Relaxed surfaces of BiIn4Te3 (I4/mmm)

Miller indices refer to the conventional cell with roughly a = 6.3 Å, c = 12.5 Å. A slab's termination, or an adsorbate's site, needn't be the most stable one. Unless it was free, the lattice is the bulk crystal's, which may come from another functional.

A (001) slab (3 Bi, 12 In and 9 Te atoms), relaxed in r2SCAN+rVV10 with the first 8 atoms held:
24
Lattice="6.1926 0 0 0 6.1926 0 0 0 29.9413" pbc="T T F"
In 0 0 13.42
Te 3.096 0 13.426
Te 0 3.096 13.426
In 3.096 3.096 13.431
Bi 0 0 16.521
In 3.096 0 16.521
In 0 3.096 16.521
Te 3.096 3.096 16.521
Te 3.096 0 7.016
Te 0 3.096 7.016
In 0 0 7.312
In 3.096 3.096 7.36
In 3.096 0 10.178
In 0 3.096 10.178
Te 0 0 10.34
Bi 3.096 3.096 10.392
In 0 0 19.645
Te 3.096 0 19.582
Te 0 3.096 19.582
In 3.096 3.096 19.792
In 3.096 0 22.574
In 0 3.096 22.574
Te 0 0 22.652
Bi 3.096 3.096 22.865

A (101) slab (6 Bi, 24 In and 18 Te atoms), relaxed in r2SCAN+rVV10:
48
Lattice="6.1926 0 0 0 13.843 0 0 0 31.0753" pbc="T T F"
Te 0 5.788 7.083
In 3.096 5.669 7.545
Te 0 1.396 8.388
Te 3.096 8.449 8.597
In 3.096 1.522 8.749
In 0 8.194 8.752
In 0 4.115 9.612
Bi 0 11.108 9.901
Bi 3.096 4.222 10.218
In 3.096 11.072 10.161
In 0 0.108 11.085
Te 3.096 0.034 11.402
Te 0 6.954 11.449
In 3.096 7.052 11.35
In 0 9.775 12.593
Te 0 2.784 12.692
In 3.096 2.765 12.929
Te 3.096 9.748 12.853
Te 0 12.472 14.105
In 0 5.487 14.174
Te 3.096 5.625 14.208
In 3.096 12.459 14.243
In 0 1.381 15.363
Bi 0 8.362 15.42
Bi 3.096 1.322 15.655
In 3.096 8.302 15.712
In 0 11.068 16.832
Te 0 4.058 16.867
In 3.096 4.196 16.902
Te 3.096 11.055 16.971
In 0 6.919 18.146
Te 0 13.778 18.222
Te 3.096 6.9 18.383
In 3.096 13.752 18.482
Te 3.096 2.729 19.627
In 0 2.631 19.725
Te 0 9.65 19.673
In 3.096 9.576 19.99
Bi 0 5.462 20.858
In 0 12.454 20.915
Bi 3.096 12.419 21.175
In 3.096 5.568 21.463
In 3.096 1.489 22.323
In 0 8.162 22.327
Te 0 1.235 22.478
Te 3.096 8.287 22.687
In 0 4.014 23.53
Te 3.096 3.895 23.992

A (301) slab (12 Bi, 48 In and 36 Te atoms), relaxed in r2SCAN+rVV10 with the first 36 atoms held:
96
Lattice="6.1926 0 0 0 37.6544 0 0 0 26.6766" pbc="T T F"
Te 0 6.106 11.302
In 3.096 6.106 11.302
In 0 24.933 11.302
Te 3.096 24.933 11.302
In 0 9.153 11.81
Te 3.096 9.159 11.811
Te 0 27.986 11.811
In 3.096 27.981 11.81
Bi 0 12.212 12.32
In 3.096 12.212 12.32
In 0 31.039 12.32
Bi 3.096 31.039 12.32
In 0 15.271 12.83
Te 3.096 15.265 12.829
Te 0 34.092 12.829
In 3.096 34.098 12.83
Te 0 18.318 13.338
In 3.096 18.318 13.338
In 0 37.145 13.338
Te 3.096 37.145 13.338
Te 0 2.544 13.847
In 3.096 2.538 13.846
In 0 21.365 13.846
Te 3.096 21.371 13.847
In 0 5.597 14.356
Bi 3.096 5.597 14.356
Bi 0 24.424 14.356
In 3.096 24.424 14.356
Te 0 8.65 14.865
In 3.096 8.655 14.866
In 0 27.482 14.866
Te 3.096 27.477 14.865
In 0 11.703 15.374
Te 3.096 11.703 15.374
Te 0 30.53 15.374
In 3.096 30.53 15.374
Te 3.096 0.774 6.981
In 0 0.876 7.409
Te 0 3.83 7.508
Te 3.096 22.461 7.487
In 3.096 3.6 7.831
In 0 22.691 7.812
Bi 3.096 6.698 8.324
In 3.096 25.406 8.302
Bi 0 25.694 8.338
In 0 6.776 8.391
Te 0 9.801 8.615
Te 3.096 28.681 8.626
In 3.096 9.74 8.886
In 0 28.661 8.922
Te 0 31.632 9.01
Te 3.096 12.754 9.055
In 0 12.748 9.355
In 3.096 31.535 9.366
Te 0 15.733 9.58
Te 3.096 34.534 9.625
In 3.096 15.679 9.903
In 0 34.486 9.929
In 3.096 37.607 9.87
Bi 0 37.544 10.302
In 0 18.719 10.379
Bi 3.096 18.771 10.359
In 3.096 21.851 10.378
In 0 3.063 10.566
Te 0 21.886 10.739
Te 3.096 3.03 10.766
Te 0 14.779 15.91
Te 3.096 33.577 15.938
In 3.096 14.746 16.111
In 0 33.612 16.299
Bi 0 36.692 16.318
In 3.096 36.744 16.298
Bi 3.096 17.919 16.375
In 3.096 20.978 16.748
In 0 2.13 16.774
In 0 17.856 16.807
Te 3.096 2.075 17.097
Te 0 20.93 17.051
In 3.096 5.061 17.322
In 0 23.928 17.31
Te 0 5.055 17.622
Te 3.096 23.832 17.667
In 0 8.069 17.79
In 3.096 26.802 17.754
Te 3.096 8.008 18.062
Te 0 26.782 18.051
In 3.096 11.033 18.286
Bi 3.096 29.769 18.339
Bi 0 11.111 18.352
In 0 30.057 18.374
In 0 14.208 18.845
In 3.096 32.772 18.865
Te 3.096 13.979 19.169
Te 0 33.002 19.19
In 3.096 16.933 19.268
Te 0 17.035 19.696

A (301) slab (6 Bi, 24 In and 18 Te atoms), relaxed in r2SCAN+rVV10 with the first 20 atoms held:
48
Lattice="6.1926 0 0 -3.0963 18.8272 0 0 0 26.1685" pbc="T T F"
In 0 11.703 10.794
Te 3.096 11.703 10.794
Te 0 14.756 11.303
In 3.096 14.75 11.302
In 0 17.809 11.812
Bi 3.096 17.809 11.812
In 0 2.04 12.322
Te 3.096 2.035 12.321
Te 0 5.088 12.83
In 3.096 5.088 12.83
In 0 8.135 13.338
Te 3.096 8.141 13.339
Bi 0 11.194 13.848
In 3.096 11.194 13.848
Te 3.096 14.247 14.357
In 0 14.252 14.358
Te 0 17.3 14.866
In 3.096 17.3 14.866
Te 0 1.525 15.375
In 3.096 1.52 15.374
Te 3.089 9.252 6.995
In -0.006 9.481 7.314
In 3.091 12.194 7.803
Bi -0.007 12.486 7.841
Te 3.096 15.458 8.123
In 0.002 15.457 8.421
Te -0.004 18.427 8.543
In 3.095 18.327 8.856
Te -0.001 2.506 9.087
In 3.095 2.497 9.375
Bi 3.092 5.551 9.846
In -0.003 5.489 9.873
In 3.091 8.64 9.888
Te -0.003 8.664 10.232
Bi 3.1 4.684 15.864
In 3.097 7.754 16.244
In 0.006 4.611 16.295
Te 0.004 7.687 16.533
In 0.005 10.671 16.82
Te 3.102 10.642 17.134
In 3.097 13.661 17.285
Te 0.001 13.588 17.56
In 0.006 16.626 17.785
Bi 3.103 16.695 17.848
In 0 0.964 18.315
Te 3.101 0.711 18.641
In 3.098 3.626 18.716
Te 0.003 3.79 19.173

A (310) slab (6 Bi, 24 In and 18 Te atoms), relaxed in r2SCAN+rVV10 with the first 16 atoms held:
48
Lattice="11.5841 0 0 -4.9682 10.4646 0 0 0 25.2306" pbc="T T F"
In 3.306 1.565 11.147
Bi 4.963 4.186 11.147
In 6.62 6.807 11.147
Te -3.313 9.418 11.147
Te 5.792 0 12.126
In 7.446 2.616 12.126
Te -2.484 5.232 12.126
In -0.83 7.848 12.126
Bi 9.929 1.046 13.105
In 0.002 3.667 13.105
Te 1.653 6.279 13.105
In 3.304 8.89 13.105
Te 2.482 2.093 14.084
In 4.136 4.709 14.084
Te 5.79 7.325 14.084
In -4.141 9.941 14.084
Bi -4.651 10.264 6.781
Te 3.524 5.096 6.998
In 1.95 2.46 7.322
In 5.23 7.648 7.322
Te 4.416 0.967 8.014
Te 7.636 6.061 8.014
In 5.808 3.652 8.304
In -2.468 8.884 8.255
Te 8.386 2.022 9.093
Bi -0.013 7.332 9.242
In -1.681 4.677 9.362
In 1.67 9.978 9.362
In 10.878 0.446 9.505
In 2.568 5.7 9.781
Te 0.83 3.047 10.084
Te 4.219 8.408 10.084
Bi -1.593 8.331 15.043
Te 6.568 3.171 15.359
In 4.881 0.562 15.469
In 8.202 5.815 15.469
In 9.098 1.572 15.805
In 0.9 6.754 15.931
Te -0.968 4.214 16.15
Te 2.394 9.532 16.15
In 1.56 2.594 16.941
Bi 3.27 5.256 16.925
In 4.942 7.943 16.941
Te 11.168 0.263 17.491
In -2.951 9.19 17.541
Te 3.749 0.978 18.206
Te 7.34 6.658 18.206
In 5.694 3.724 18.329

A (301) slab (6 Bi, 24 In and 18 Te atoms), relaxed in r2SCAN+rVV10 with the first 20 atoms held:
48
Lattice="6.1926 0 0 -3.0963 18.8272 0 0 0 26.1676" pbc="T T F"
Te 0 2.544 10.793
In 3.096 2.538 10.792
In 0 5.597 11.302
Bi 3.096 5.597 11.302
Te 0 8.65 11.811
In 3.096 8.655 11.812
In 0 11.703 12.32
Te 3.096 11.703 12.32
Te 0 14.756 12.829
In 3.096 14.75 12.828
In 0 17.809 13.338
Bi 3.096 17.809 13.338
In 0 2.04 13.848
Te 3.096 2.035 13.847
Te 0 5.088 14.356
In 3.096 5.088 14.356
In 0 8.135 14.864
Te 3.096 8.141 14.865
Bi 0 11.194 15.374
In 3.096 11.194 15.374
Bi -0.003 0.154 7.157
In 3.094 0.328 7.33
Te 3.095 3.316 7.581
In -0.001 3.069 7.877
Te -0.002 6.154 8.068
In 3.094 6.193 8.364
Te 3.096 9.152 8.59
In -0.001 9.054 8.86
Bi -0.004 12.108 9.297
In 3.093 12.227 9.321
Te 3.093 15.293 9.658
In -0.003 15.188 9.893
In 3.094 18.293 10.101
Te -0.004 18.322 10.248
Te 3.097 14.32 15.997
In 0.001 14.204 16.283
In 3.099 17.414 16.291
Te 0.003 17.264 16.583
In 3.101 1.447 16.794
Te 0 1.485 17.114
Bi 3.099 4.523 17.335
In 0.002 4.568 17.309
In 3.098 7.542 17.781
Te 0.004 7.504 18.072
In 0.002 10.592 18.326
Te 3.101 10.361 18.664
In 3.098 13.327 18.85
Te 0.002 13.446 19.224

A (101) slab (3 Bi, 12 In and 9 Te atoms), relaxed in r2SCAN+rVV10 with the first 8 atoms held:
24
Lattice="6.1926 0 0 -3.0963 6.9215 0 0 0 29.6907" pbc="T T F"
In 0 4.151 12.768
Bi 3.096 4.151 12.768
In 0 0.003 14.156
Te 0 6.919 14.153
Te 0 2.766 15.538
In 3.096 2.766 15.538
In 0 5.529 16.92
Te 3.096 5.534 16.922
Bi 0 0.041 7.141
In 3.096 0.038 7.355
Te 3.096 2.835 8.505
In 0 2.578 8.73
In 3.096 5.582 9.845
Te 0 5.491 10.006
In 3.096 1.429 11.287
Te 0 1.373 11.412
Bi 3.096 1.402 18.24
In 0 1.248 18.478
Te 0 4.084 19.689
In 3.096 3.986 19.929
In 3.096 0.104 20.998
Te 3.096 6.678 21.223
In 0 2.568 22.333
Te 3.096 2.599 22.624

A (105) slab (10 Bi, 40 In and 30 Te atoms), relaxed in r2SCAN+rVV10 with the first 28 atoms held:
80
Lattice="6.1926 0 0 0 33.3467 0 0 0 25.9557" pbc="T T F"
In 0 14.945 11.248
In 3.096 31.619 11.248
Te 3.096 14.947 11.253
Te 0 31.621 11.253
In 0 5.173 11.828
Bi 3.096 5.173 11.828
Bi 0 21.847 11.828
In 3.096 21.847 11.828
Te 0 12.072 12.403
In 3.096 12.075 12.408
In 0 28.748 12.408
Te 3.096 28.746 12.403
Te 0 2.298 12.978
In 3.096 2.298 12.978
In 0 18.972 12.978
Te 3.096 18.972 12.978
In 0 9.195 13.547
In 3.096 25.869 13.547
Te 3.096 9.197 13.553
Te 0 25.871 13.553
Bi 0 16.097 14.127
In 3.096 16.097 14.127
In 0 32.77 14.127
Bi 3.096 32.77 14.127
Te 0 6.322 14.702
In 3.096 6.324 14.707
In 0 22.998 14.707
Te 3.096 22.996 14.702
Bi 0 33.184 7.146
In 3.096 33.204 7.381
Te 3.096 6.942 7.536
Te 0 23.496 7.598
In 0 6.822 7.894
In 3.096 23.391 7.948
Te 0 13.929 8.419
Te 3.096 30.395 8.437
In 3.096 13.64 8.548
In 0 30.526 8.491
Te 3.096 20.535 8.778
Te 0 3.959 8.885
In 3.096 4.291 8.933
In 0 20.805 8.994
Bi 0 27.628 9.539
Bi 3.096 10.782 9.628
In 0 11.157 9.559
In 3.096 27.636 9.678
In 0 1.107 9.891
Te 3.096 1.125 10.107
Te 0 17.753 10.083
In 3.096 17.902 10.24
In 3.096 7.885 10.381
In 0 24.632 10.379
Te 0 8.005 10.705
Te 3.096 24.746 10.672
Te 3.096 13.265 15.251
Te 0 29.87 15.284
In 0 13.385 15.574
In 3.096 29.985 15.577
In 0 3.368 15.716
Te 0 20.145 15.849
Te 3.096 3.517 15.873
In 3.096 20.163 16.065
Bi 0 10.487 16.328
In 0 26.98 16.277
In 3.096 10.112 16.396
Bi 3.096 26.989 16.416
In 3.096 0.464 16.962
In 0 16.979 17.023
Te 3.096 17.31 17.07
Te 0 0.735 17.178
In 0 7.63 17.408
Te 3.096 7.341 17.536
In 3.096 24.091 17.465
Te 0 24.221 17.519
In 0 31.226 18.008
In 3.096 14.448 18.062
Te 0 14.327 18.419
Te 3.096 31.12 18.358
In 0 21.412 18.575
Bi 3.096 21.432 18.809

A (312) slab (6 Bi, 24 In and 18 Te atoms), relaxed in r2SCAN+rVV10 with the first 16 atoms held:
48
Lattice="7.5825 0 0 -2.5326 16.7682 0 0 0 24.7307" pbc="T T F"
Bi 5.054 0.762 10.964
Te 6.316 4.954 10.964
Te -0.004 9.146 10.964
Te 1.259 13.338 10.964
In 0.003 2.289 11.899
In 1.261 6.478 11.898
In 2.518 10.667 11.896
In 3.785 14.862 11.898
Te 2.525 3.81 12.831
Te 3.787 8.002 12.831
Bi 5.05 12.194 12.831
Te -1.27 16.386 12.831
In 3.789 1.142 13.765
In 5.047 5.332 13.763
In -1.268 9.526 13.765
In -0.001 13.721 13.766
Bi 0.627 11.306 6.912
Te 5.408 3.014 7.032
Te 1.665 15.604 7.115
Te 6.494 7.165 7.154
In 6.253 0.53 8.246
In -0.119 4.632 8.25
In 1.14 8.72 8.205
In 2.56 13.075 8.269
Te 1.311 1.849 9.07
Te 5.179 14.397 9.072
Bi 2.499 6.137 9.197
Te 4.073 10.316 9.22
In -0.993 11.804 9.31
In 3.9 3.373 9.533
In 0.157 15.999 9.606
In 5.137 7.603 9.67
Te 6.261 2.656 14.719
Bi 0.061 6.821 14.678
Te 1.141 11.135 14.927
Te 2.395 15.229 14.906
In 3.883 12.544 15.436
In 1.399 4.146 15.533
In 2.599 8.393 15.467
In -2.444 16.694 15.503
Bi 2.485 1.519 16.471
Te 3.774 5.815 16.597
Te 4.5 10.051 16.962
Te -1.773 14.159 16.965
In 6.198 7.549 17.406
In 5.06 3.136 17.561
In -0.337 11.456 17.656
In 0.975 15.466 17.697

A (105) slab (5 Bi, 20 In and 15 Te atoms), relaxed in r2SCAN+rVV10 with the first 16 atoms held:
40
Lattice="6.1926 0 0 -3.0963 16.6733 0 0 0 26.5356" pbc="T T F"
In 0 14.945 11.248
Te 3.096 14.947 11.253
In 0 5.173 11.828
Bi 3.096 5.173 11.828
Te 0 12.072 12.403
In 3.096 12.075 12.408
Te 0 2.298 12.978
In 3.096 2.298 12.978
In 0 9.195 13.547
Te 3.096 9.197 13.553
Bi 0 16.097 14.127
In 3.096 16.097 14.127
Te 0 6.322 14.702
In 3.096 6.324 14.707
In 0 13.222 15.277
Te 3.096 13.222 15.277
Bi 3.096 16.364 6.877
In 0 16.441 7.335
Te 0 13.68 8.444
In 3.096 13.853 8.484
Te 0 3.961 8.887
In 3.096 3.899 9.078
In 0 1.099 9.53
Bi 3.096 10.954 9.513
In 0 10.867 9.668
Te 3.096 1.06 10.085
Te 0 8.025 10.662
In 3.096 8.136 10.784
In 0 3.347 15.709
Te 3.096 3.534 16.062
Bi 0 10.407 16.37
In 3.096 0.658 16.822
In 3.096 10.309 16.809
Te 0 0.714 17.173
In 0 7.535 17.457
Te 3.096 7.4 17.553
In 3.096 14.419 18.002
Te 0 14.776 18.391
In 0 11.917 18.995
Te 3.096 11.83 19.451
